Relaxed point defects in BiNbO4 (Pnna)

Each is one defect in a periodic cell, named by the atoms that it adds and removes. Nearby atoms may have rearranged, and its site needn't be the most stable one. Unless it was free, the lattice is the bulk crystal's, which may come from another functional.

One interstitial Bi atom (Bi17Nb16O64, charge +3), loosely relaxed in r2SCAN:
97
Lattice="11.42 0 0 5.71 0 -10.031 0 11.7281 0" pbc="T T T"
O 13.449 9.368 -9.982
O 10.584 9.526 -9.988
O 15.278 2.205 -9.894
O 9.463 2.261 -9.913
O 16.198 9.559 -9.917
O 13.864 4.669 -9.653
O 6.15 7.091 -9.715
O 8.119 4.811 -9.584
O 11.883 6.999 -9.64
Bi 14.554 11.013 -9.119
Bi 5.736 0.736 -8.975
Bi 15.731 5.856 -8.957
Bi 10.025 5.916 -8.906
Nb 13.434 2.898 -8.763
Nb 6.591 8.798 -8.766
Nb 7.903 3.111 -8.698
Nb 12.149 8.668 -8.664
Bi 10.019 11.68 -8.676
O 7.83 1.066 -8.086
O 11.998 10.628 -8.046
O 13.696 1.16 -7.86
O 6.294 10.509 -7.792
O 12.189 3.603 -7.573
O 4.92 8.071 -7.589
O 7.809 8.061 -7.568
O 10.57 8.098 -7.574
O 6.553 3.599 -7.477
O 9.386 3.615 -7.482
O 15.068 3.63 -7.53
O 13.415 8.06 -7.437
O 10.868 1.107 -7.057
O 14.648 10.478 -7.108
O 9.095 10.594 -7.078
O 5.281 1.165 -6.984
Bi 12.747 0.04 -6.315
Nb 4.862 2.971 -6.255
Nb 3.758 8.75 -6.27
Nb 10.627 2.894 -6.178
Bi 12.901 5.836 -6.151
Nb 9.399 8.794 -6.185
Bi 7.264 11.599 -6.232
Bi 7.159 5.869 -6.141
O 5.301 4.73 -5.42
O 11.016 4.688 -5.42
O 3.344 6.998 -5.429
O 9.048 7.019 -5.414
O 12.3 2.234 -5.143
O 7.756 9.473 -5.131
O 6.518 2.245 -4.979
O 10.669 9.441 -4.996
O 4.948 9.5 -5.046
O 13.558 9.486 -4.991
O 3.722 2.281 -4.937
O 9.416 2.276 -4.897
O 8.138 4.717 -4.607
O 13.875 4.703 -4.602
O 6.188 7.037 -4.612
O 11.922 7.005 -4.629
Bi 10.032 5.833 -3.896
Bi 4.315 5.858 -3.89
Bi 4.288 0.043 -3.829
Nb 7.688 2.975 -3.757
Nb 13.446 2.957 -3.77
Nb 6.541 8.791 -3.76
Nb 12.351 8.753 -3.797
Bi 9.983 0.008 -3.496
O 6.218 10.67 -3.152
O 2.399 1.11 -3.101
O 11.875 10.519 -2.924
O 8.13 1.228 -2.842
O 12.16 3.603 -2.573
O 3.578 3.612 -2.458
O 6.475 3.692 -2.48
O 9.297 3.716 -2.451
O 10.701 8.049 -2.512
O 2.09 8.06 -2.468
O 4.979 8.172 -2.538
O 7.831 8.197 -2.525
O 5.175 1.202 -2.207
O 3.388 10.547 -2.236
O 11.014 1.173 -2.036
O 9.011 10.584 -1.971
Bi 1.593 11.638 -1.554
Bi 6.945 0.091 -1.513
Nb 10.566 3.004 -1.293
Nb 9.453 8.707 -1.327
Nb 3.723 8.817 -1.263
Nb 4.859 2.956 -1.247
Bi 1.463 5.95 -1.166
Bi 7.148 5.765 -1.142
O 11.013 4.756 -0.473
O 9.026 7 -0.452
O 5.267 4.709 -0.399
O 3.36 7.048 -0.426
O 6.61 2.204 -0.125
O 2.023 9.538 -0.085
O 0.921 2.427 -0.031

One interstitial Bi atom (Bi17Nb16O64, charge +4, atomic moments summing to 0.9 μB), loosely relaxed in r2SCAN:
97
Lattice="11.42 0 0 5.71 0 -10.031 0 11.7281 0" pbc="T T T"
O 15.157 2.202 -9.913
O 13.607 9.437 -9.941
O 7.964 9.496 -9.789
O 6.251 7.001 -9.608
O 11.965 6.984 -9.596
O 8.143 4.693 -9.488
O 13.863 4.742 -9.547
Bi 9.531 10.879 -9.074
Bi 10.073 5.863 -8.921
Bi 15.819 5.953 -8.895
Nb 7.646 2.866 -8.807
Nb 12.313 8.769 -8.78
Bi 10.879 1.848 -8.692
Nb 13.79 3.01 -8.709
Nb 6.547 8.738 -8.679
Bi 15.614 11.681 -8.641
O 7.988 1.026 -8.139
O 11.708 10.552 -8.073
O 13.609 1.069 -8.022
O 6.07 10.515 -7.928
O 12.1 3.351 -7.688
O 4.815 8.069 -7.673
O 9.511 3.253 -7.573
O 6.46 3.523 -7.55
O 10.517 8.054 -7.621
O 15.02 3.583 -7.385
O 7.649 8.045 -7.331
O 13.343 8.116 -7.339
O 14.629 10.495 -7.158
O 5.122 1.108 -7.058
O 8.885 10.412 -7.139
O 10.788 1.008 -6.716
Bi 7.097 11.716 -6.469
Bi 12.709 11.563 -6.434
Nb 3.767 8.835 -6.256
Bi 12.94 6.012 -6.168
Nb 9.481 8.76 -6.222
Nb 4.968 2.874 -6.121
Bi 7.23 5.884 -6.139
Nb 10.633 3.005 -5.942
O 5.323 4.722 -5.495
O 10.966 4.815 -5.481
O 3.378 7.033 -5.47
O 9.061 7.05 -5.332
O 5.083 9.526 -5.156
O 10.819 9.557 -5.162
O 6.633 2.231 -5.126
O 12.33 2.3 -5.147
O 13.657 9.476 -4.87
O 7.957 9.56 -4.876
O 3.794 2.328 -4.773
O 9.485 2.303 -4.679
O 8.221 4.676 -4.615
O 13.844 4.738 -4.635
O 6.243 7.055 -4.646
O 11.949 7.072 -4.6
Bi 4.381 5.897 -3.956
Nb 13.414 3.037 -3.761
Bi 10.105 5.995 -3.815
Nb 6.644 8.837 -3.768
Nb 12.272 8.886 -3.758
Nb 7.721 2.996 -3.747
Bi 4.178 11.706 -3.577
Bi 9.867 11.714 -3.639
O 11.817 10.633 -2.975
O 8.031 1.206 -2.887
O 2.345 1.255 -2.869
O 6.089 10.563 -2.931
O 6.305 3.794 -2.735
O 4.803 8.114 -2.743
O 10.492 8.159 -2.717
O 12.026 3.672 -2.639
O 3.418 3.867 -2.416
O 7.67 8.085 -2.377
O 9.122 3.711 -2.303
O 1.91 8.142 -2.313
O 5.222 1.245 -2.178
O 10.862 1.214 -2.151
O 8.959 10.601 -2.038
O 3.285 10.603 -1.939
Nb 4.86 3.112 -1.531
Bi 7.056 0.027 -1.407
Bi 1.27 0.135 -1.401
Nb 3.644 8.681 -1.434
Nb 10.533 3.001 -1.303
Nb 9.454 8.837 -1.261
Bi 1.519 5.768 -1.075
Bi 7.254 5.912 -1.123
O 3.4 6.949 -0.468
O 9.132 7.006 -0.453
O 5.306 4.674 -0.436
O 11.021 4.676 -0.387
O 0.847 2.262 -0.19
O 6.617 2.326 -0.197
O 3.671 2.319 -0.122
O 4.943 9.302 -0.075
O 10.778 9.452 -0.11

One interstitial Bi atom (Bi17Nb16O64, charge +2, atomic moments summing to 0.9 μB), loosely relaxed in r2SCAN:
97
Lattice="11.42 0 0 5.71 0 -10.031 0 11.7281 0" pbc="T T T"
O 15.141 2.175 -9.952
O 6.536 2.398 -9.971
O 10.622 9.505 -10.013
O 16.332 9.58 -9.988
O 9.441 2.249 -9.945
O 13.522 9.345 -9.942
O 13.839 4.693 -9.657
O 6.184 7.049 -9.688
O 8.138 4.766 -9.602
O 11.891 6.991 -9.631
Bi 5.719 0.446 -9
Bi 15.73 5.868 -8.951
Bi 14.369 11.318 -9.033
Bi 10.023 5.885 -8.907
Nb 13.394 2.959 -8.764
Nb 6.625 8.765 -8.769
Bi 10.001 0.002 -8.677
Nb 7.851 3.037 -8.716
Nb 12.186 8.709 -8.71
O 7.961 1.071 -8.038
O 12.012 10.654 -8.045
O 13.666 1.255 -7.717
O 6.345 10.462 -7.712
O 15.107 3.621 -7.6
O 12.164 3.67 -7.562
O 7.836 8.034 -7.563
O 4.888 8.114 -7.646
O 10.593 8.092 -7.571
O 9.386 3.654 -7.497
O 6.61 3.634 -7.426
O 13.385 8.071 -7.41
O 10.857 1.139 -7.066
O 9.133 10.584 -7.077
O 14.598 10.55 -7.072
O 5.38 1.159 -7.038
Nb 4.884 2.937 -6.313
Nb 3.723 8.796 -6.318
Bi 12.658 0.053 -6.24
Nb 10.58 2.944 -6.191
Bi 7.175 5.826 -6.153
Nb 9.442 8.78 -6.203
Bi 7.345 11.634 -6.215
Bi 12.873 5.887 -6.148
O 5.29 4.722 -5.467
O 3.344 7.005 -5.477
O 10.994 4.69 -5.37
O 9.063 7.022 -5.394
O 12.266 2.237 -5.146
O 4.916 9.463 -5.055
O 7.777 9.474 -5.14
O 6.504 2.243 -4.959
O 3.72 2.299 -4.996
O 10.691 9.472 -5.001
O 13.545 9.472 -4.96
O 9.374 2.253 -4.931
O 8.123 4.721 -4.575
O 13.853 4.715 -4.62
O 6.192 7.023 -4.642
O 11.913 7.003 -4.586
Bi 4.298 0.021 -3.882
Bi 4.316 5.868 -3.949
Nb 13.436 2.963 -3.8
Bi 10.019 5.861 -3.849
Nb 6.576 8.769 -3.791
Nb 12.331 8.762 -3.758
Nb 7.695 2.964 -3.746
Bi 9.993 0.01 -3.47
O 2.4 1.092 -3.188
O 6.214 10.659 -3.218
O 11.878 10.526 -2.884
O 8.129 1.213 -2.836
O 3.582 3.604 -2.482
O 12.195 3.55 -2.537
O 9.341 3.68 -2.481
O 4.983 8.141 -2.546
O 10.649 8.081 -2.531
O 7.802 8.19 -2.514
O 6.499 3.661 -2.444
O 2.077 8.063 -2.435
O 3.426 10.527 -2.266
O 5.155 1.204 -2.243
O 11.025 1.148 -1.993
O 8.981 10.585 -1.986
Bi 1.656 11.666 -1.572
Bi 6.917 0.045 -1.545
Nb 4.856 2.954 -1.274
Nb 3.745 8.793 -1.282
Nb 10.541 2.964 -1.247
Bi 7.147 5.827 -1.15
Bi 1.478 5.896 -1.155
Nb 9.484 8.775 -1.249
O 10.997 4.732 -0.459
O 9.047 7 -0.463
O 5.267 4.703 -0.412
O 3.36 7.034 -0.426
O 6.569 2.164 -0.06
O 2.059 9.558 -0.051

O in place of one Nb atom (Bi16Nb15O65, charge +1), loosely relaxed in r2SCAN:
96
Lattice="11.42 0 0 5.71 0 -10.031 0 11.7281 0" pbc="T T T"
O 15.131 2.318 -9.882
O 16.258 9.499 -9.931
O 10.429 9.829 -9.899
O 6.58 2.485 -9.796
O 8.175 4.698 -9.769
O 11.764 7.153 -9.729
O 13.778 4.771 -9.571
O 6.149 7.036 -9.591
Bi 9.893 5.662 -8.905
Bi 15.684 5.905 -8.888
Nb 13.409 2.983 -8.751
O 7.145 3.17 -8.842
Nb 12.249 8.793 -8.801
Nb 6.561 8.786 -8.729
Bi 10.017 11.656 -8.675
Bi 15.664 11.696 -8.608
O 8.107 0.717 -8.427
O 11.909 10.739 -8.092
O 6.299 3.796 -8.038
O 13.845 1.238 -7.828
O 6.067 10.507 -7.819
O 13.464 8.151 -7.554
O 12.134 3.65 -7.513
O 14.992 3.713 -7.476
O 4.866 8.075 -7.53
O 7.787 8.113 -7.463
O 10.678 8.217 -7.496
O 5.343 1.271 -7.259
O 9.289 3.869 -7.339
O 10.895 1.211 -7.209
O 9.155 10.548 -7.055
O 14.71 10.615 -7.019
Bi 7.27 0.055 -6.597
Bi 12.774 0.096 -6.389
Nb 4.76 2.879 -6.273
Nb 10.492 3.001 -6.29
Nb 3.69 8.796 -6.251
Nb 9.469 8.78 -6.193
Bi 7.26 5.854 -6.145
Bi 12.829 5.81 -6.043
O 5.306 4.682 -5.579
O 3.295 6.995 -5.415
O 9.08 6.981 -5.406
O 11.035 4.648 -5.256
O 6.554 2.36 -5.202
O 7.764 9.502 -5.075
O 3.649 2.155 -5.01
O 9.357 2.239 -4.968
O 12.231 2.169 -5.043
O 13.438 9.457 -5.015
O 4.867 9.395 -4.93
O 10.608 9.488 -4.861
O 6.19 6.999 -4.654
O 13.881 4.622 -4.575
O 8.116 4.714 -4.534
O 11.9 7.004 -4.5
Bi 4.361 5.802 -3.99
Nb 7.681 2.898 -3.813
Bi 10.003 5.862 -3.802
Nb 6.617 8.777 -3.79
Nb 13.37 2.87 -3.714
Nb 12.271 8.818 -3.707
Bi 4.291 11.645 -3.704
Bi 10.105 0.07 -3.506
O 2.401 1.086 -2.978
O 8.186 1.184 -2.921
O 6.162 10.511 -2.941
O 11.918 10.557 -2.778
O 5.476 1.233 -2.477
O 6.458 3.639 -2.518
O 9.279 3.665 -2.483
O 7.815 8.054 -2.544
O 3.609 3.446 -2.41
O 12.189 3.571 -2.44
O 4.975 8.089 -2.407
O 10.656 8.083 -2.443
O 2.122 8.158 -2.427
O 3.344 10.561 -2.096
O 9.022 10.573 -2.11
O 11.006 1.199 -1.88
Bi 7.147 11.7 -1.449
Nb 4.971 2.797 -1.325
Bi 1.594 11.689 -1.29
Nb 10.468 3.002 -1.243
Nb 3.693 8.75 -1.245
Nb 9.418 8.805 -1.222
Bi 1.413 5.903 -1.12
Bi 7.09 5.878 -1.108
O 5.263 4.594 -0.375
O 10.943 4.764 -0.444
O 8.966 7.049 -0.382
O 3.262 7.084 -0.319
O 4.152 1.401 -0.195
O 6.679 2.244 -0.101
O 7.674 9.507 -0.109
O 1.969 9.547 -0.004

O in place of one Nb atom (Bi16Nb15O65, charge +3), loosely relaxed in r2SCAN:
96
Lattice="11.42 0 0 5.71 0 -10.031 0 11.7281 0" pbc="T T T"
O 16.235 9.52 -9.967
O 15.179 2.259 -9.889
O 10.441 9.87 -9.893
O 6.71 2.476 -9.843
O 11.773 7.016 -9.658
O 6.082 7.105 -9.711
O 13.84 4.717 -9.634
O 8.14 5.037 -9.338
Bi 9.995 5.891 -8.931
Bi 15.699 5.909 -8.918
Nb 13.46 2.939 -8.78
O 7.24 3.026 -8.802
Nb 6.538 8.8 -8.765
Nb 12.198 8.792 -8.769
Bi 9.983 11.67 -8.624
Bi 15.658 11.683 -8.633
O 8.1 0.772 -8.322
O 6.414 3.589 -7.982
O 13.81 1.157 -7.904
O 11.768 10.576 -7.901
O 6.042 10.486 -7.821
O 10.44 7.705 -7.65
O 4.79 8.071 -7.603
O 12.283 3.616 -7.473
O 15.058 3.657 -7.538
O 7.68 8.024 -7.476
O 13.322 8.167 -7.445
O 9.729 4.466 -7.345
O 5.333 1.228 -7.221
O 10.921 1.235 -7.231
O 9.058 10.422 -7.166
O 14.672 10.586 -7.054
Bi 7.219 0.014 -6.557
Bi 12.784 0.075 -6.381
Nb 4.748 2.862 -6.255
Nb 10.634 3.087 -6.25
Nb 3.697 8.803 -6.266
Bi 7.27 5.858 -6.167
Nb 9.405 8.712 -6.223
Bi 12.86 5.845 -6.015
O 5.302 4.661 -5.582
O 3.3 6.998 -5.415
O 9.058 6.963 -5.364
O 6.504 2.317 -5.152
O 9.269 2.389 -5.189
O 12.154 2.206 -5.068
O 11.136 4.603 -5.083
O 7.849 9.417 -5.082
O 10.72 9.383 -5.099
O 3.594 2.14 -5.023
O 4.911 9.42 -4.994
O 13.508 9.492 -4.951
O 6.183 7.016 -4.674
O 13.924 4.61 -4.571
O 8.09 4.74 -4.492
O 11.929 6.989 -4.452
Bi 4.382 5.8 -4.002
Nb 7.635 2.951 -3.814
Nb 6.607 8.771 -3.795
Bi 4.279 11.678 -3.77
Nb 13.355 2.894 -3.717
Bi 10.009 5.884 -3.75
Nb 12.308 8.807 -3.71
Bi 10.077 0.056 -3.507
O 2.359 1.093 -3.036
O 8.191 1.225 -2.96
O 6.19 10.566 -3.042
O 11.874 10.552 -2.823
O 5.423 1.245 -2.465
O 6.402 3.659 -2.509
O 9.264 3.676 -2.464
O 7.77 8.071 -2.519
O 10.601 8.135 -2.525
O 12.183 3.543 -2.429
O 2.109 8.157 -2.384
O 4.979 8.17 -2.414
O 3.542 3.444 -2.318
O 3.336 10.612 -2.133
O 8.99 10.577 -2.109
O 10.988 1.195 -1.924
Bi 7.121 0.013 -1.499
Nb 4.94 2.774 -1.284
Nb 10.472 3.006 -1.254
Nb 3.691 8.863 -1.285
Bi 1.544 11.715 -1.34
Nb 9.408 8.791 -1.245
Bi 7.112 5.806 -1.131
Bi 1.516 5.895 -1.015
O 11.035 4.708 -0.391
O 8.966 7.021 -0.424
O 5.239 4.615 -0.291
O 3.328 7.188 -0.283
O 4.118 1.39 -0.162
O 6.672 2.259 -0.137
O 7.631 9.425 -0.041
O 1.971 9.596 -0.005

O in place of one Nb atom (Bi16Nb15O65, charge -1), loosely relaxed in r2SCAN:
96
Lattice="11.42 0 0 5.71 0 -10.031 0 11.7281 0" pbc="T T T"
O 15.045 2.242 -9.982
O 16.325 9.491 -10.002
O 6.469 2.331 -9.711
O 8.136 4.765 -9.665
O 13.818 4.697 -9.623
O 6.146 7.039 -9.619
O 11.898 7.02 -9.608
Bi 9.905 5.706 -8.886
Bi 15.688 5.9 -8.905
Nb 13.374 2.933 -8.776
O 7.131 2.992 -8.797
Nb 6.598 8.796 -8.771
Nb 12.278 8.794 -8.769
Bi 9.885 0.163 -8.666
Bi 15.681 11.684 -8.651
O 8.125 1.094 -7.91
O 13.809 1.168 -7.921
O 6.373 3.631 -7.937
O 6.143 10.557 -7.939
O 11.906 10.556 -7.934
O 4.906 8.105 -7.552
O 12.186 3.647 -7.498
O 15.005 3.641 -7.528
O 7.776 8.081 -7.49
O 10.662 8.117 -7.508
O 13.5 8.09 -7.497
O 9.37 3.886 -7.335
O 5.268 1.2 -7.194
O 10.958 1.216 -7.134
O 9.018 10.535 -7.107
O 14.749 10.585 -7.072
Bi 7.162 0.026 -6.435
Bi 12.802 11.727 -6.408
Nb 4.754 2.872 -6.274
Nb 10.519 2.98 -6.256
Nb 3.705 8.776 -6.27
Nb 9.485 8.851 -6.256
Bi 7.293 5.889 -6.184
Bi 12.829 5.848 -6.099
O 5.312 4.666 -5.609
O 3.318 6.994 -5.422
O 9.07 7.02 -5.436
O 11.063 4.676 -5.267
O 6.53 2.3 -5.169
O 3.624 2.173 -5.008
O 12.221 2.21 -4.985
O 4.897 9.434 -4.965
O 7.785 9.441 -5.03
O 13.474 9.497 -5.031
O 10.641 9.583 -4.959
O 9.379 2.235 -4.935
O 6.218 6.989 -4.689
O 8.145 4.725 -4.585
O 13.849 4.664 -4.613
O 11.878 7.057 -4.589
Bi 4.37 5.78 -3.986
Bi 10.012 5.911 -3.865
Nb 7.679 2.937 -3.817
Nb 6.585 8.756 -3.782
Nb 13.39 2.919 -3.714
Nb 12.292 8.825 -3.731
Bi 4.302 11.664 -3.666
Bi 10.074 0.075 -3.531
O 2.43 1.129 -2.939
O 8.137 1.196 -2.905
O 6.165 10.525 -2.932
O 11.928 10.595 -2.826
O 3.664 3.622 -2.582
O 6.501 3.648 -2.553
O 4.922 8.007 -2.559
O 10.602 8.149 -2.553
O 9.321 3.679 -2.508
O 2.069 8.13 -2.48
O 7.759 8.075 -2.478
O 12.231 3.557 -2.373
O 5.35 1.179 -2.262
O 3.357 10.562 -2.084
O 9.019 10.587 -2.102
O 11.014 1.191 -1.906
Bi 7.11 0.012 -1.423
Nb 4.819 2.885 -1.274
Nb 3.772 8.737 -1.255
Bi 1.578 11.701 -1.334
Nb 10.466 2.992 -1.248
Nb 9.414 8.814 -1.244
Bi 1.449 5.856 -1.102
Bi 7.104 5.869 -1.104
O 5.257 4.64 -0.386
O 10.971 4.69 -0.364
O 3.308 7.045 -0.404
O 9.037 7.009 -0.438
O 3.687 1.974 -0.177
O 6.507 2.212 -0.049
O 2.068 9.505 -0.028
O 4.956 9.464 -0.013
O 7.784 9.489 -0.022

O in place of one Nb atom (Bi16Nb15O65, charge -3), loosely relaxed in r2SCAN:
96
Lattice="11.42 0 0 5.71 0 -10.031 0 11.7281 0" pbc="T T T"
O 15.084 2.267 -9.964
O 10.615 9.534 -9.99
O 6.271 1.551 -9.713
O 8.121 4.695 -9.613
O 13.832 4.689 -9.634
O 6.168 6.992 -9.649
O 11.897 7.045 -9.641
Bi 9.802 5.65 -8.854
Bi 15.763 5.809 -8.894
Nb 13.383 2.929 -8.78
Nb 6.556 8.754 -8.817
Nb 12.279 8.76 -8.821
Bi 10.042 0.045 -8.722
Bi 15.764 0.146 -8.716
O 7.182 2.084 -8.724
O 7.923 0.974 -8.165
O 11.946 10.621 -8.016
O 13.831 1.187 -7.931
O 6.102 10.508 -7.914
O 4.91 8.047 -7.581
O 7.803 8.147 -7.572
O 12.172 3.632 -7.522
O 13.487 8.095 -7.542
O 10.649 8.23 -7.542
O 14.905 3.676 -7.438
O 9.396 3.808 -7.414
O 6.123 4.092 -7.383
O 14.73 10.573 -7.153
O 10.921 1.193 -7.128
O 8.998 10.667 -7.134
O 5.177 1.183 -7.044
Nb 4.921 3.059 -6.374
Bi 7.084 11.642 -6.407
Bi 12.879 11.68 -6.446
Nb 10.534 2.964 -6.274
Nb 3.718 8.824 -6.323
Nb 9.419 8.844 -6.285
Bi 7.019 5.766 -6.112
Bi 12.846 5.852 -6.131
O 11.015 4.726 -5.35
O 3.288 7.051 -5.442
O 9.044 7.099 -5.434
O 5.223 4.726 -5.167
O 6.539 2.294 -5.067
O 7.703 9.533 -5.14
O 13.436 9.524 -5.14
O 9.368 2.254 -4.955
O 12.23 2.295 -5.001
O 4.894 9.509 -5.035
O 10.584 9.594 -5.002
O 3.685 2.367 -4.879
O 11.84 7.098 -4.69
O 8.123 4.727 -4.574
O 6.091 7.066 -4.582
O 13.729 4.809 -4.474
Bi 9.994 5.957 -3.923
Nb 7.708 2.93 -3.77
Nb 13.52 2.909 -3.803
Bi 4.191 5.952 -3.8
Nb 6.587 8.78 -3.784
Nb 12.301 8.826 -3.791
Bi 4.309 0.037 -3.693
Bi 10.054 0.002 -3.618
O 6.207 10.594 -3.004
O 2.453 1.131 -2.949
O 8.175 1.178 -2.902
O 11.931 10.588 -2.948
O 7.839 8.075 -2.585
O 10.647 8.148 -2.587
O 2.142 8.155 -2.607
O 9.445 3.622 -2.516
O 3.673 3.737 -2.472
O 4.996 8.183 -2.503
O 6.608 3.646 -2.417
O 5.392 1.227 -2.288
O 12.355 3.429 -2.264
O 9.027 10.549 -2.149
O 3.414 10.578 -2.125
O 10.977 1.081 -1.987
Bi 1.55 11.699 -1.365
Bi 7.142 11.725 -1.446
Nb 4.844 2.895 -1.252
Nb 10.603 2.902 -1.276
Nb 9.437 8.77 -1.262
Nb 3.738 8.775 -1.232
Bi 1.481 5.675 -1.105
Bi 7.105 5.823 -1.092
O 3.349 7.02 -0.502
O 9.088 6.974 -0.471
O 5.292 4.619 -0.294
O 11.037 4.597 -0.331
O 3.744 1.916 -0.197
O 7.762 9.436 -0.11
O 2.032 9.483 -0.083
O 6.516 2.159 -0.024
O 10.633 9.503 -0.024

O in place of one Nb atom (Bi16Nb15O65, charge -5), loosely relaxed in r2SCAN:
96
Lattice="11.42 0 0 5.71 0 -10.031 0 11.7281 0" pbc="T T T"
O 9.653 2.111 -9.938
O 7.929 9.47 -9.889
O 13.641 9.46 -9.946
O 15.183 2.292 -9.846
O 12.01 7.036 -9.665
O 13.879 4.704 -9.609
O 8.174 4.777 -9.556
O 6.226 7.042 -9.634
Bi 9.935 5.714 -8.911
Bi 15.837 5.846 -8.9
Nb 13.42 2.948 -8.814
Nb 12.305 8.793 -8.782
Bi 9.707 0.161 -8.704
Nb 6.61 8.812 -8.737
Bi 15.734 0.068 -8.539
O 7.979 1.082 -7.968
O 11.859 10.555 -8.014
O 13.769 1.145 -7.948
O 6.012 2.949 -7.943
O 6.14 10.521 -7.868
O 12.043 3.609 -7.69
O 5.961 4.384 -7.67
O 4.834 8.088 -7.683
O 10.554 8.114 -7.722
O 7.706 8.025 -7.399
O 13.401 8.053 -7.407
O 14.802 3.654 -7.281
O 10.877 1.176 -7.192
O 9.276 3.983 -7.171
O 14.664 10.525 -7.16
O 9.009 10.524 -7.037
O 5.065 0.987 -6.795
Bi 12.718 0.002 -6.482
Bi 7.118 0.157 -6.361
Nb 10.516 2.98 -6.304
Nb 4.904 3.058 -6.301
Nb 3.734 8.799 -6.309
Nb 9.466 8.791 -6.334
Bi 7.322 5.812 -6.076
Bi 12.967 5.829 -6.15
O 3.422 6.983 -5.462
O 9.204 6.96 -5.427
O 11.165 4.629 -5.32
O 12.353 2.222 -5.21
O 6.726 2.367 -5.212
O 5.366 4.674 -5.213
O 10.783 9.421 -5.168
O 5.033 9.432 -5.14
O 9.463 2.153 -4.955
O 13.616 9.459 -4.978
O 7.919 9.376 -4.917
O 3.787 2.242 -4.832
O 13.924 4.726 -4.579
O 6.25 6.995 -4.566
O 12.012 6.995 -4.613
O 8.236 4.749 -4.46
Bi 10.159 5.814 -3.851
Nb 13.45 2.924 -3.846
Bi 4.342 5.888 -3.832
Nb 6.596 8.783 -3.754
Nb 12.313 8.811 -3.78
Bi 4.176 0.065 -3.686
Nb 7.803 2.943 -3.696
Bi 9.859 11.673 -3.72
O 11.819 10.592 -3.102
O 7.995 1.072 -2.977
O 6.121 10.564 -3.002
O 2.326 1.143 -2.937
O 4.815 8.134 -2.685
O 10.551 8.144 -2.671
O 12.183 3.605 -2.629
O 9.38 3.469 -2.524
O 6.479 3.589 -2.547
O 3.564 3.633 -2.418
O 7.664 8.104 -2.351
O 1.98 8.185 -2.391
O 10.801 1.06 -2.228
O 5.239 1.158 -2.196
O 8.95 10.528 -2.112
O 3.294 10.601 -2.076
Bi 1.253 0.048 -1.417
Bi 7.031 11.689 -1.42
Nb 3.756 8.841 -1.273
Nb 9.47 8.802 -1.254
Nb 4.857 2.935 -1.249
Nb 10.738 2.86 -1.141
Bi 1.563 5.781 -1.057
Bi 7.235 5.888 -1.123
O 11.001 4.724 -0.482
O 9.136 7.003 -0.499
O 3.436 7.058 -0.468
O 0.806 1.994 -0.428
O 5.342 4.69 -0.431
O 6.682 2.207 -0.173
O 5.118 9.489 -0.176
O 10.776 9.522 -0.107

O in place of one Nb atom (Bi16Nb15O65, charge +2, atomic moments summing to 0.9 μB), loosely relaxed in r2SCAN:
96
Lattice="11.42 0 0 5.71 0 -10.031 0 11.7281 0" pbc="T T T"
O 7.678 9.553 -10.02
O 15.156 2.314 -9.873
O 16.253 9.499 -9.94
O 10.424 9.841 -9.897
O 6.603 2.487 -9.809
O 8.225 4.706 -9.768
O 11.745 7.09 -9.697
O 13.808 4.757 -9.589
O 6.141 7.039 -9.6
Bi 9.955 5.71 -8.961
Bi 15.701 5.887 -8.884
Nb 13.423 2.976 -8.772
O 7.136 3.162 -8.821
Nb 12.224 8.8 -8.77
Nb 6.551 8.793 -8.719
Bi 10 11.66 -8.649
Bi 15.657 11.704 -8.606
O 8.107 0.751 -8.391
O 6.267 3.808 -8.044
O 11.869 10.693 -8.037
O 13.829 1.221 -7.852
O 6.056 10.508 -7.815
O 4.838 8.07 -7.552
O 12.15 3.659 -7.538
O 14.981 3.704 -7.471
O 10.607 8.104 -7.547
O 13.416 8.17 -7.507
O 7.747 8.106 -7.438
O 5.336 1.268 -7.253
O 9.395 4.094 -7.345
O 10.909 1.23 -7.224
O 9.126 10.528 -7.065
O 14.701 10.614 -7.013
Bi 7.247 0.065 -6.579
Bi 12.778 0.097 -6.386
Nb 4.759 2.885 -6.269
Nb 10.561 3.027 -6.277
Nb 3.7 8.803 -6.247
Nb 9.465 8.767 -6.196
Bi 7.267 5.86 -6.145
Bi 12.857 5.828 -6.032
O 5.306 4.684 -5.575
O 3.305 7 -5.406
O 9.084 6.982 -5.39
O 6.554 2.358 -5.213
O 11.073 4.637 -5.218
O 12.214 2.197 -5.073
O 9.324 2.274 -5.084
O 3.647 2.145 -5.009
O 7.805 9.483 -5.042
O 13.48 9.466 -4.968
O 4.897 9.398 -4.946
O 10.656 9.477 -4.921
O 13.895 4.622 -4.568
O 6.194 7.002 -4.645
O 8.12 4.718 -4.526
O 11.913 7.001 -4.484
Bi 4.378 5.806 -3.978
Nb 7.663 2.917 -3.815
Bi 10.009 5.868 -3.79
Nb 6.625 8.773 -3.781
Nb 13.378 2.875 -3.717
Nb 12.286 8.811 -3.698
Bi 4.282 11.64 -3.721
Bi 10.097 0.046 -3.511
O 2.38 1.076 -3
O 8.184 1.182 -2.957
O 6.152 10.509 -2.948
O 11.898 10.543 -2.77
O 5.462 1.226 -2.48
O 6.43 3.637 -2.543
O 9.28 3.636 -2.493
O 12.189 3.558 -2.451
O 7.797 8.033 -2.515
O 10.637 8.077 -2.458
O 3.591 3.431 -2.395
O 2.1 8.13 -2.389
O 4.961 8.095 -2.391
O 3.328 10.552 -2.11
O 9.009 10.561 -2.115
O 11 1.184 -1.885
Bi 7.137 11.71 -1.47
Nb 4.959 2.774 -1.322
Bi 1.574 11.697 -1.297
Nb 10.479 2.997 -1.248
Nb 3.689 8.786 -1.245
Nb 9.416 8.797 -1.221
Bi 1.413 5.922 -1.113
Bi 7.132 5.888 -1.115
O 10.952 4.771 -0.47
O 5.285 4.595 -0.389
O 8.967 7.044 -0.364
O 3.254 7.09 -0.278
O 4.151 1.393 -0.185
O 6.691 2.248 -0.135
O 7.639 9.458 -0.097
